Relaxed structures from a DFT study of interstitial H near the interface of GeO2 on Ge(001)

They can include metastable forms and reference structures, such as a clean host or a free molecule. Learned potentials proposed many of the starting structures, and made any amorphous part.

A periodic cell (Ge124H7O63, net moment 1 μB), relaxed in HSE06:
194
Lattice="11.3532 0 0 0 11.3532 0 0.4811 -0.3806 28.5721" pbc="T T T"
O 4.967 4.835 0.124
H 4.276 9.334 0.063
O 5.861 0.413 0.491
O 3.121 2.805 0.847
O 8.554 8.249 0.788
H 11.131 5.412 1.002
Ge 7.186 1.312 1.267
Ge 2.018 7.423 1.288
Ge 9.744 9.475 1.312
Ge 1.936 1.635 1.476
Ge 4.245 4.012 1.511
Ge 10.151 4.356 1.517
Ge 3.824 9.178 1.5
Ge 7.404 7.12 1.586
Ge 0.162 8.371 2.646
Ge 2.911 5.616 2.75
Ge 3.005 11.164 2.742
Ge 8.575 11.176 2.655
Ge 0.133 2.742 2.758
Ge 5.874 2.732 2.791
Ge 5.702 8.341 2.841
Ge 8.678 5.59 2.98
Ge 10.033 1.248 4.092
Ge 4.454 1.235 4.167
Ge 1.51 4.183 4.195
Ge 10.161 7.024 4.244
Ge 1.474 9.846 4.156
Ge 7.15 9.84 4.167
Ge 7.218 4.132 4.272
Ge 4.364 6.892 4.268
Ge 2.978 2.704 5.532
Ge 8.66 2.671 5.59
Ge 2.92 8.395 5.578
Ge 8.634 8.433 5.565
Ge 11.419 11.228 5.59
Ge 5.776 5.505 5.684
Ge 0.144 5.565 5.676
Ge 5.813 11.229 5.663
Ge 1.524 1.304 6.964
Ge 10.049 4.115 7.027
Ge 7.226 6.985 6.995
Ge 4.354 9.795 7.019
Ge 10.021 9.821 7.045
Ge 7.242 1.29 7.056
Ge 4.356 4.078 7.059
Ge 1.557 6.981 7.069
Ge 11.479 2.702 8.429
Ge 8.617 5.552 8.415
Ge 5.791 8.373 8.427
Ge 2.926 11.234 8.401
Ge 5.798 2.686 8.467
Ge 2.962 5.534 8.471
Ge 11.451 8.386 8.452
Ge 8.628 11.228 8.491
Ge 1.538 9.808 9.846
Ge 4.34 1.27 9.853
Ge 10.068 1.298 9.882
Ge 1.528 4.107 9.874
Ge 7.206 4.15 9.854
Ge 4.394 6.955 9.878
Ge 10.023 6.953 9.861
Ge 7.19 9.786 9.873
Ge 11.486 -0.147 11.278
Ge 2.953 2.694 11.302
Ge 8.64 2.753 11.261
Ge 5.785 5.525 11.309
Ge 11.453 5.534 11.263
Ge 2.967 8.397 11.268
Ge 8.607 8.367 11.296
Ge 5.719 11.176 11.261
Ge 7.13 1.324 12.56
Ge 1.532 6.967 12.646
Ge 1.565 1.228 12.721
Ge 4.342 4.132 12.748
Ge 10.063 4.139 12.727
Ge 7.178 6.954 12.731
Ge 10.066 9.788 12.688
Ge 4.342 9.784 12.777
Ge 8.555 -0.076 13.912
Ge 5.745 2.639 14.099
Ge 11.509 2.663 14.086
Ge 2.909 5.593 14.136
Ge 8.643 5.585 14.131
Ge 11.525 8.36 14.114
Ge 5.739 8.335 14.195
Ge 2.922 -0.178 14.253
Ge 9.998 1.224 15.372
Ge 7.19 4.096 15.418
Ge 7.258 9.84 15.387
Ge 1.538 4.1 15.522
Ge 4.407 1.206 15.643
Ge 10.112 6.979 15.558
Ge 4.259 6.979 15.698
Ge 1.519 9.71 15.722
Ge 8.833 2.876 16.73
Ge 9.125 8.941 16.667
Ge 10.899 10.782 16.725
Ge 5.929 -0.225 16.934
Ge 3.238 2.978 16.92
Ge 5.677 5.349 16.879
Ge 11.245 5.267 16.89
O 9.89 4.188 17.213
O 4.569 4.048 17.342
Ge 2.917 8.374 17.359
H 6.81 0.675 17.805
O 11.106 0.319 18.267
O 8.334 2.269 18.327
H 0.412 5.616 18.268
O 8.346 8.623 18.265
O 2.535 2.691 18.519
H 6.886 7.23 18.524
Ge 4.559 9.868 18.527
O 1.978 7.376 18.578
O 6.127 6.937 19.049
O 3.812 -0.039 19.256
O 10.564 7.579 19.581
O 1.154 9.694 19.622
Ge 8.458 3.153 19.819
O 7.155 4.349 19.76
Ge 0.908 7.985 19.835
Ge 9.168 8.63 19.812
Ge 11.289 10.925 19.819
O 10.058 3.803 20.013
O 5.323 9.265 20.016
Ge 2.91 3.26 20.121
O 4.206 4.458 20.162
O 9.769 10.193 20.293
Ge 6.22 7.86 20.592
O 1.487 4.06 20.727
Ge 5.802 4.63 20.836
Ge 4.088 0.407 20.914
O 7.933 8.147 20.925
O 0.545 0.71 20.957
O 8.177 2.063 21.148
O 3.254 1.911 21.162
O 5.777 0.709 21.276
Ge 11.209 3.902 21.318
O 5.944 6.26 21.55
O 1.25 7.578 21.496
O 3.54 10.471 21.956
Ge 6.701 1.956 22.066
O 10.878 5.396 22.113
O 5.957 3.529 22.168
O 5.653 8.414 22.41
O 10.902 2.691 22.521
Ge 11.526 1.073 22.625
Ge 11.734 6.742 22.778
Ge 4.456 9.578 23.129
O 10.39 -0.095 23.194
Ge 6.061 6.912 23.475
O 10.364 7.546 23.548
O 7.697 6.239 23.622
O 1.556 1.055 23.68
O 7.075 1.563 23.702
O 3.573 3.009 23.837
O 4.528 6.07 23.851
O 1.632 6.347 23.93
O 3.272 8.645 23.982
O 5.193 10.765 24.145
H 3.908 3.854 24.152
Ge 9.184 6.66 24.524
Ge 3.16 6.984 24.513
O 8.067 10.409 24.453
Ge 6.705 0.126 24.595
Ge 2.209 2.341 24.666
Ge 9.677 -0.295 24.786
O 0.985 3.554 24.88
O 6.006 8.042 24.866
O 10.063 5.254 25.084
H 9.662 1.001 25.574
O 10.451 9.741 25.601
O 8.633 7.57 25.914
Ge 11.245 4.331 25.974
O 2.776 1.62 26.145
O 3.086 6.807 26.249
O 6.526 0.636 26.251
Ge 6.957 7.893 26.305
O 1.652 10.281 26.433
O 10.38 3.042 26.795
Ge 11.531 9.48 26.914
O 0.49 7.778 26.989
Ge 2.644 0.186 27.097
O 6.303 6.507 27.129
O 0.885 5.14 27.173
O 6.732 9.332 27.259
Ge 1.763 6.651 27.42
O 4.197 10.801 27.378
Ge 5.935 10.882 27.453
O 8.071 4.318 27.652
Ge 9.331 3.22 28.198
Ge 6.891 5.412 28.361
O 10.81 9.942 28.44
O 8.607 1.644 28.519
O 1.784 0.576 28.559

A periodic cell (Ge124H7O63, net moment 1 μB), relaxed in HSE06:
194
Lattice="11.3532 0 0 0 11.3532 0 0.4811 -0.3806 28.5721" pbc="T T T"
O 4.961 4.842 0.14
H 4.255 9.346 0.073
O 5.782 0.546 0.534
O 8.553 8.226 0.802
O 3.117 2.812 0.859
H 11.131 5.421 1.038
Ge 7.174 1.34 1.31
Ge 1.998 7.426 1.298
Ge 9.736 9.465 1.323
Ge 1.942 1.628 1.48
Ge 4.237 4.016 1.527
Ge 10.153 4.358 1.539
Ge 3.815 9.172 1.511
Ge 7.417 7.107 1.645
Ge 0.15 8.373 2.667
Ge 8.555 11.166 2.659
Ge 0.129 2.728 2.76
Ge 5.867 2.754 2.828
Ge 2.894 5.617 2.757
Ge 3.004 11.161 2.755
Ge 5.693 8.336 2.857
Ge 8.691 5.58 3.024
Ge 10.018 1.241 4.093
Ge 4.446 1.235 4.181
Ge 1.498 4.174 4.2
Ge 1.466 9.849 4.168
Ge 7.138 9.836 4.18
Ge 7.209 4.141 4.309
Ge 4.347 6.89 4.277
Ge 10.164 7.024 4.274
Ge 2.963 2.698 5.541
Ge 8.651 2.662 5.602
Ge 2.905 8.393 5.588
Ge 8.62 8.429 5.579
Ge 11.403 11.227 5.597
Ge 5.756 5.511 5.704
Ge 0.14 5.554 5.692
Ge 5.802 11.224 5.674
Ge 1.506 1.301 6.973
Ge 10.035 4.109 7.037
Ge 7.207 6.989 7.009
Ge 4.34 9.79 7.026
Ge 7.23 1.283 7.066
Ge 4.337 4.072 7.065
Ge 1.548 6.974 7.079
Ge 10.007 9.82 7.052
Ge 11.461 2.695 8.44
Ge 8.597 5.547 8.419
Ge 5.771 8.371 8.442
Ge 2.909 11.225 8.403
Ge 5.779 2.679 8.466
Ge 2.946 5.524 8.479
Ge 11.433 8.378 8.451
Ge 8.612 11.221 8.499
Ge 4.324 1.263 9.849
Ge 1.521 9.796 9.843
Ge 10.047 1.294 9.89
Ge 1.506 4.104 9.882
Ge 7.181 4.145 9.851
Ge 4.375 6.941 9.886
Ge 10.002 6.95 9.859
Ge 7.174 9.783 9.882
Ge 2.935 2.685 11.294
Ge 8.61 2.754 11.258
Ge 5.764 5.511 11.317
Ge 11.421 5.531 11.265
Ge 2.937 8.374 11.268
Ge 8.586 8.356 11.301
Ge 5.703 11.177 11.262
Ge 11.466 11.191 11.269
Ge 7.107 1.331 12.566
Ge 1.542 1.218 12.7
Ge 4.316 4.114 12.749
Ge 10.018 4.148 12.726
Ge 7.165 6.934 12.737
Ge 1.493 6.956 12.659
Ge 4.329 9.759 12.749
Ge 10.049 9.778 12.684
Ge 8.546 -0.073 13.893
Ge 11.468 2.659 14.042
Ge 5.72 2.635 14.115
Ge 2.865 5.56 14.13
Ge 11.478 8.345 14.134
Ge 8.611 5.58 14.174
Ge 5.725 8.321 14.179
Ge 2.901 11.142 14.199
Ge 7.263 9.829 15.349
Ge 9.988 1.234 15.354
Ge 1.466 4.07 15.503
Ge 7.137 4.103 15.466
Ge 4.37 1.147 15.596
Ge 10.069 6.985 15.623
Ge 4.218 6.965 15.655
Ge 1.499 9.721 15.687
Ge 8.809 2.859 16.728
Ge 9.132 9.016 16.676
Ge 10.907 10.808 16.709
Ge 3.119 2.853 16.856
Ge 11.209 5.247 16.911
Ge 5.533 5.295 16.887
Ge 5.931 11.111 16.881
O 4.448 3.935 17.214
O 9.829 4.194 17.243
Ge 2.892 8.374 17.282
H 6.774 0.676 17.767
O 11.044 0.277 18.3
O 8.387 2.172 18.322
H 0.417 5.561 18.283
O 8.443 9.123 18.322
Ge 4.626 9.741 18.416
O 2.463 2.51 18.471
O 1.988 7.379 18.524
O 7.027 6.713 18.6
H 7.343 5.823 18.836
O 3.98 -0.202 19.278
O 10.602 7.66 19.427
O 1.241 9.729 19.599
O 7.146 4.239 19.676
O 5.391 8.76 19.691
Ge 8.482 3.066 19.805
Ge 0.94 8.021 19.782
Ge 9.251 8.732 19.811
Ge 11.355 10.933 19.856
O 10.045 3.788 20.025
O 4.186 4.271 20.013
Ge 2.866 3.108 20.054
Ge 6.525 7.519 20.093
O 9.94 10.157 20.534
O 1.489 3.963 20.689
Ge 5.744 4.542 20.727
O 8.012 8.083 20.843
Ge 4.142 0.313 20.922
O 0.588 0.761 20.965
O 3.265 1.796 21.122
O 5.867 6.24 21.129
O 8.185 2.037 21.172
O 5.815 0.663 21.307
Ge 11.218 3.888 21.312
O 1.227 7.613 21.453
O 3.591 10.361 21.926
Ge 6.7 1.948 22.081
O 5.948 3.526 22.113
O 10.922 5.41 22.069
O 10.909 2.708 22.545
Ge 11.554 1.095 22.639
O 5.691 8.445 22.569
Ge 0.422 6.749 22.755
O 10.423 -0.064 23.225
Ge 4.473 9.566 23.194
O 10.432 7.545 23.586
O 1.593 1.081 23.68
O 7.04 1.613 23.737
O 7.702 6.407 23.686
Ge 6.124 7.182 23.737
O 3.56 3.066 23.83
O 1.716 6.328 23.851
O 4.665 6.187 23.958
O 3.275 8.687 24.106
O 5.144 10.859 24.147
H 4.021 3.784 24.272
O 8.061 10.458 24.435
Ge 3.188 6.997 24.537
Ge 6.681 0.15 24.608
Ge 9.234 6.711 24.583
Ge 2.233 2.354 24.687
Ge 9.664 -0.238 24.797
O 0.99 3.547 24.926
O 10.05 5.246 25.084
O 6.084 8.246 25.136
H 9.63 1.063 25.573
O 10.418 9.804 25.643
Ge 11.227 4.326 25.995
O 8.73 7.592 26.015
O 2.834 1.623 26.15
O 6.557 0.633 26.279
O 3.071 6.73 26.261
O 1.655 10.308 26.418
Ge 7.094 7.978 26.515
O 10.361 3.037 26.809
O 0.509 7.799 26.92
Ge 11.54 9.503 26.911
Ge 2.686 0.176 27.089
O 0.827 5.158 27.208
O 6.379 6.572 27.244
O 4.234 10.759 27.344
Ge 1.74 6.655 27.424
O 6.895 9.412 27.486
Ge 5.966 10.912 27.509
O 8.063 4.309 27.681
Ge 9.331 3.22 28.225
Ge 6.908 5.398 28.432
O 10.846 9.918 28.463
O 1.827 0.558 28.554
O 8.618 1.642 28.563

A periodic cell (Ge124H7O63, charge -1), relaxed in HSE06:
194
Lattice="11.3532 0 0 0 11.3532 0 0.4811 -0.3806 28.5721" pbc="T T T"
O 5.012 4.831 0.1
H 4.338 9.292 0.059
O 5.884 0.419 0.447
O 3.149 2.808 0.823
O 8.582 8.238 0.8
H 11.147 5.413 1.016
Ge 7.204 1.299 1.239
Ge 2.041 7.435 1.286
Ge 9.767 9.465 1.321
Ge 1.961 1.633 1.434
Ge 4.277 4.013 1.482
Ge 10.172 4.352 1.528
Ge 3.86 9.169 1.488
Ge 7.426 7.102 1.572
Ge 8.592 11.171 2.642
Ge 0.168 2.732 2.743
Ge 2.941 5.615 2.726
Ge 0.19 8.369 2.65
Ge 3.033 11.162 2.709
Ge 5.901 2.727 2.766
Ge 5.731 8.326 2.834
Ge 8.698 5.586 2.982
Ge 4.48 1.23 4.141
Ge 10.06 1.24 4.074
Ge 1.508 9.848 4.141
Ge 1.545 4.176 4.174
Ge 10.189 7.016 4.239
Ge 7.178 9.829 4.155
Ge 7.241 4.119 4.261
Ge 4.392 6.879 4.256
Ge 3.011 2.698 5.515
Ge 8.69 2.662 5.575
Ge 2.95 8.389 5.561
Ge 8.665 8.428 5.554
Ge 0.095 11.224 5.575
Ge 5.839 11.222 5.641
Ge 5.803 5.494 5.674
Ge 0.177 5.554 5.659
Ge 1.556 1.3 6.946
Ge 7.271 1.279 7.038
Ge 4.386 4.068 7.048
Ge 10.082 4.105 7.009
Ge 7.257 6.977 6.978
Ge 4.385 9.787 7.001
Ge 10.053 9.814 7.032
Ge 1.588 6.973 7.052
Ge 0.159 2.694 8.412
Ge 8.652 5.545 8.396
Ge 5.824 8.366 8.409
Ge 11.482 8.377 8.436
Ge 2.956 11.226 8.38
Ge 5.83 2.675 8.451
Ge 2.993 5.527 8.457
Ge 8.659 11.219 8.475
Ge 4.371 1.258 9.834
Ge 7.243 4.14 9.831
Ge 10.057 6.942 9.847
Ge 1.571 9.802 9.826
Ge 10.106 1.287 9.864
Ge 1.559 4.099 9.859
Ge 4.428 6.95 9.86
Ge 7.223 9.775 9.858
Ge 8.682 2.746 11.236
Ge 3.001 8.395 11.249
Ge 5.75 11.165 11.242
Ge 2.981 2.68 11.283
Ge 5.821 5.515 11.283
Ge 11.487 5.525 11.252
Ge 8.645 8.358 11.282
Ge 11.523 11.196 11.264
Ge 7.173 1.312 12.524
Ge 1.569 6.964 12.626
Ge 1.596 1.219 12.714
Ge 4.377 4.118 12.715
Ge 10.103 4.124 12.714
Ge 7.214 6.94 12.708
Ge 10.11 9.775 12.675
Ge 4.368 9.784 12.763
Ge 8.594 -0.083 13.882
Ge 5.789 2.621 14.053
Ge 11.545 2.653 14.089
Ge 2.942 5.579 14.098
Ge 8.677 5.565 14.108
Ge 11.572 8.352 14.111
Ge 5.764 8.322 14.16
Ge 2.957 -0.175 14.255
Ge 7.29 9.826 15.336
Ge 10.022 1.21 15.365
Ge 7.213 4.072 15.377
Ge 1.6 4.091 15.511
Ge 10.151 6.953 15.536
Ge 4.461 1.219 15.626
Ge 4.281 6.958 15.654
Ge 1.569 9.699 15.734
Ge 9.144 8.912 16.616
Ge 8.844 2.859 16.729
Ge 10.907 10.742 16.7
Ge 5.711 5.345 16.761
Ge 3.325 3.007 16.923
Ge 11.289 5.245 16.875
Ge 5.963 11.103 16.893
O 9.945 4.149 17.158
O 4.609 4.109 17.409
Ge 2.962 8.334 17.374
H 6.861 0.637 17.759
H 6.508 6.005 17.865
O 8.342 8.654 18.183
O 11.003 0.239 18.266
O 8.336 2.266 18.311
H 0.443 5.579 18.259
O 2.562 2.602 18.455
Ge 4.668 9.792 18.504
O 1.951 7.378 18.551
O 3.85 -0.156 19.222
O 10.546 7.534 19.493
O 7.019 4.335 19.632
O 5.389 6.46 19.724
Ge 9.102 8.533 19.746
O 1.097 9.675 19.652
Ge 8.311 3.185 19.805
Ge 0.871 7.958 19.82
O 5.63 9.174 19.827
Ge 11.177 10.856 19.829
Ge 2.796 3.165 20.103
O 9.89 3.881 20.057
O 3.978 4.403 20.227
O 9.694 10.077 20.325
O 1.305 3.912 20.607
Ge 5.644 4.864 20.657
Ge 6.148 7.697 20.694
O 7.912 7.903 20.81
Ge 4.019 0.338 20.881
O 0.387 0.701 20.924
O 3.045 1.754 21.102
O 8.041 2.068 21.111
O 5.671 0.702 21.29
Ge 11.082 3.874 21.317
O 1.207 7.535 21.48
O 6.309 6.118 21.881
O 3.521 10.343 21.878
Ge 6.53 2.057 21.993
O 5.775 3.592 21.955
O 10.878 5.355 22.182
O 5.572 8.313 22.379
O 10.813 2.672 22.548
Ge 11.449 1.059 22.603
Ge 0.405 6.699 22.805
Ge 4.45 9.509 23.086
O 10.344 -0.123 23.2
O 1.49 1.013 23.65
O 6.91 1.648 23.647
Ge 6.168 6.73 23.56
O 10.434 7.506 23.651
O 3.608 2.88 23.762
O 1.696 6.294 23.916
H 3.906 3.773 23.966
O 4.578 5.998 23.994
O 7.787 6.07 23.977
O 3.291 8.61 24.014
O 5.159 10.721 24.104
Ge 6.626 0.188 24.521
Ge 3.202 6.949 24.537
O 8.014 10.49 24.451
Ge 2.236 2.265 24.609
Ge 9.29 6.628 24.682
Ge 9.632 -0.257 24.792
O 6.137 8.031 24.804
O 1.08 3.526 24.913
O 10.201 5.259 25.254
H 9.649 1.049 25.564
O 10.417 9.795 25.632
Ge 11.375 4.279 26.05
O 8.743 7.619 26.034
O 2.821 1.513 26.067
O 6.442 0.664 26.199
O 3.094 6.851 26.284
Ge 7.034 7.904 26.282
O 1.668 10.191 26.46
O 10.49 2.993 26.857
Ge 11.509 9.445 26.909
O 11.802 7.732 27
Ge 2.651 0.126 27.072
O 6.354 6.521 27.112
O 1.016 5.088 27.249
O 6.741 9.339 27.231
Ge 1.781 6.666 27.438
O 4.196 10.759 27.427
Ge 5.935 10.883 27.407
O 8.123 4.302 27.637
Ge 9.376 3.206 28.202
Ge 6.937 5.407 28.323
O 1.792 0.597 28.517
O 8.645 1.63 28.509
O 10.837 9.925 28.454

A periodic cell (Ge124H7O63, charge -1), relaxed in HSE06:
194
Lattice="11.3532 0 0 0 11.3532 0 0.4811 -0.3806 28.5721" pbc="T T T"
O 4.989 4.857 0.102
H 4.297 9.328 0.06
O 5.868 0.455 0.48
O 3.132 2.832 0.826
O 8.559 8.265 0.796
H 11.13 5.442 1.014
Ge 7.197 1.335 1.266
Ge 2.023 7.456 1.305
Ge 9.745 9.493 1.319
Ge 1.945 1.66 1.45
Ge 4.258 4.038 1.489
Ge 10.158 4.381 1.532
Ge 3.838 9.197 1.496
Ge 7.41 7.132 1.588
Ge 0.148 2.76 2.75
Ge 2.923 5.636 2.738
Ge 0.166 8.398 2.653
Ge 3.014 11.189 2.723
Ge 8.579 11.196 2.652
Ge 5.882 2.759 2.78
Ge 5.71 8.356 2.839
Ge 8.683 5.612 2.989
Ge 10.043 1.268 4.082
Ge 1.486 9.875 4.147
Ge 4.462 1.258 4.152
Ge 1.524 4.202 4.184
Ge 10.169 7.046 4.245
Ge 7.158 9.857 4.162
Ge 7.222 4.151 4.27
Ge 4.371 6.909 4.261
Ge 2.989 2.724 5.523
Ge 8.669 2.689 5.58
Ge 2.928 8.416 5.566
Ge 8.642 8.454 5.561
Ge 5.82 11.249 5.65
Ge 11.428 11.251 5.581
Ge 5.782 5.525 5.676
Ge 0.156 5.582 5.666
Ge 1.533 1.326 6.952
Ge 7.25 1.308 7.044
Ge 4.366 4.097 7.049
Ge 10.059 4.133 7.014
Ge 7.231 7.005 6.983
Ge 4.363 9.814 7.005
Ge 10.031 9.843 7.035
Ge 1.566 7.001 7.057
Ge 2.934 -0.101 8.383
Ge 11.489 2.721 8.417
Ge 8.623 5.57 8.397
Ge 5.8 8.393 8.415
Ge 11.458 8.405 8.438
Ge 8.637 -0.106 8.478
Ge 5.807 2.704 8.454
Ge 2.972 5.554 8.458
Ge 4.347 1.288 9.833
Ge 7.219 4.167 9.837
Ge 10.025 6.971 9.84
Ge 1.548 9.827 9.827
Ge 10.08 1.315 9.868
Ge 1.539 4.126 9.859
Ge 4.404 6.975 9.865
Ge 7.2 9.806 9.86
Ge 8.654 2.769 11.245
Ge 11.455 5.552 11.237
Ge 5.727 11.198 11.241
Ge 11.499 -0.13 11.263
Ge 2.962 2.709 11.284
Ge 5.795 5.54 11.289
Ge 2.974 8.419 11.252
Ge 8.617 8.384 11.279
Ge 7.14 1.342 12.539
Ge 1.528 6.986 12.614
Ge 1.574 1.245 12.711
Ge 4.351 4.144 12.723
Ge 10.082 4.152 12.709
Ge 7.185 6.973 12.708
Ge 10.082 9.803 12.671
Ge 4.35 9.81 12.756
Ge 8.567 -0.06 13.885
Ge 5.774 2.668 14.077
Ge 11.518 2.675 14.085
Ge 2.909 5.615 14.084
Ge 8.647 5.587 14.095
Ge 11.543 8.379 14.104
Ge 2.935 -0.156 14.243
Ge 5.722 8.339 14.163
Ge 7.261 9.842 15.333
Ge 9.989 1.242 15.366
Ge 7.154 4.168 15.401
Ge 1.577 4.115 15.497
Ge 10.115 6.98 15.52
Ge 4.426 1.241 15.619
Ge 4.314 6.897 15.645
Ge 1.545 9.724 15.725
Ge 9.118 8.937 16.62
Ge 8.806 2.923 16.692
Ge 10.883 10.773 16.699
Ge 11.265 5.275 16.847
Ge 5.949 -0.213 16.883
Ge 3.306 3.035 16.915
Ge 5.794 5.432 16.98
O 9.946 4.162 17.185
Ge 2.966 8.329 17.311
O 4.622 4.086 17.353
H 6.843 0.675 17.753
H 0.432 5.645 18.219
O 8.34 8.669 18.213
O 10.998 0.269 18.274
O 8.303 2.326 18.293
O 2.569 2.681 18.491
Ge 4.639 9.821 18.474
O 1.99 7.401 18.564
H 5.858 6.417 18.741
O 3.86 -0.124 19.238
O 10.569 7.557 19.515
O 5.533 6.505 19.689
O 1.116 9.705 19.652
Ge 8.41 3.19 19.799
O 7.149 4.41 19.759
Ge 0.901 7.988 19.813
Ge 9.139 8.566 19.752
O 5.583 9.192 19.843
Ge 11.201 10.889 19.829
O 10.013 3.831 20.027
Ge 2.876 3.219 20.122
O 4.116 4.43 20.262
O 9.72 10.106 20.344
O 1.432 3.998 20.71
Ge 6.198 7.808 20.746
Ge 5.757 4.78 20.787
O 7.948 7.939 20.844
Ge 4.074 0.369 20.886
O 0.425 0.721 20.937
O 3.152 1.816 21.123
O 8.129 2.058 21.098
O 5.741 0.696 21.296
Ge 11.166 3.902 21.323
O 1.23 7.571 21.482
O 6.162 6.193 21.868
O 3.554 10.395 21.902
Ge 6.647 2.005 22.017
O 5.904 3.557 22.073
O 10.885 5.392 22.153
O 5.628 8.398 22.427
Ge 11.466 1.082 22.611
O 10.867 2.708 22.552
Ge 0.404 6.737 22.791
Ge 4.457 9.572 23.13
O 10.328 -0.073 23.201
Ge 6.135 6.806 23.596
O 10.419 7.54 23.621
O 1.504 1.029 23.661
O 7.04 1.597 23.661
O 3.589 2.937 23.792
O 7.77 6.156 23.892
O 1.678 6.341 23.925
O 4.561 6.051 24.01
O 3.292 8.649 24.02
H 3.892 3.813 24.051
O 5.174 10.775 24.141
O 8.041 10.449 24.498
Ge 6.676 0.175 24.569
Ge 2.22 2.293 24.629
Ge 3.176 6.993 24.561
Ge 9.275 6.669 24.654
Ge 9.656 -0.261 24.806
O 1.05 3.545 24.915
O 6.105 8.077 24.859
O 10.168 5.282 25.214
H 9.655 1.03 25.603
O 10.481 9.788 25.594
Ge 11.337 4.309 26.04
O 8.729 7.642 26.015
O 2.803 1.542 26.087
O 6.486 0.683 26.231
O 3.075 6.881 26.301
Ge 7.031 7.938 26.321
O 1.691 10.195 26.49
O 10.449 3.027 26.845
Ge 11.52 9.462 26.923
O 11.791 7.748 27.021
Ge 2.652 0.151 27.092
O 6.354 6.544 27.123
O 0.986 5.112 27.235
O 6.76 9.373 27.27
O 4.209 10.795 27.413
Ge 5.945 10.916 27.442
Ge 1.764 6.679 27.463
O 8.101 4.329 27.645
Ge 9.356 3.235 28.211
Ge 6.92 5.429 28.347
O 10.802 9.954 28.44
O 1.785 0.611 28.532
O 8.627 1.659 28.521
